Relaxed crystal structures

Ta12Al8C3P (R32), no spin, relaxed in r2SCAN:
{"group": "R32", "cell": {"a": 10.111, "c": 12.383}, "sites": [["Ta", "9d", 0.8298, 0, 0], ["Ta", "9e", 0.4203, 0, 0.5], ["Ta", "18f", 0.0541, 0.2035, 0.6235], ["Al", "6c", 0, 0, 0.1951], ["Al", "18f", 0.0456, 0.5932, 0.8985], ["C", "9d", 0.2412, 0, 0], ["P", "3b", 0, 0, 0.5]]}

Ta3Al2C (P4132), relaxed in PBEsol:
{"group": "P4_132", "cell": {"a": 7.03}, "sites": [["Ta", "12d", 0.125, 0.205, 0.455], ["Al", "8c", 0.0697, 0.0697, 0.0697], ["C", "4a", 0.375, 0.375, 0.375]]}

Ta12Al8C3S (R32), no spin, relaxed in r2SCAN:
{"group": "R32", "cell": {"a": 10.089, "c": 12.378}, "sites": [["Ta", "9d", 0.8299, 0, 0], ["Ta", "9e", 0.42, 0, 0.5], ["Ta", "18f", 0.0534, 0.2025, 0.6232], ["Al", "6c", 0, 0, 0.1953], ["Al", "18f", 0.0463, 0.5938, 0.8987], ["C", "9d", 0.242, 0, 0], ["S", "3b", 0, 0, 0.5]]}
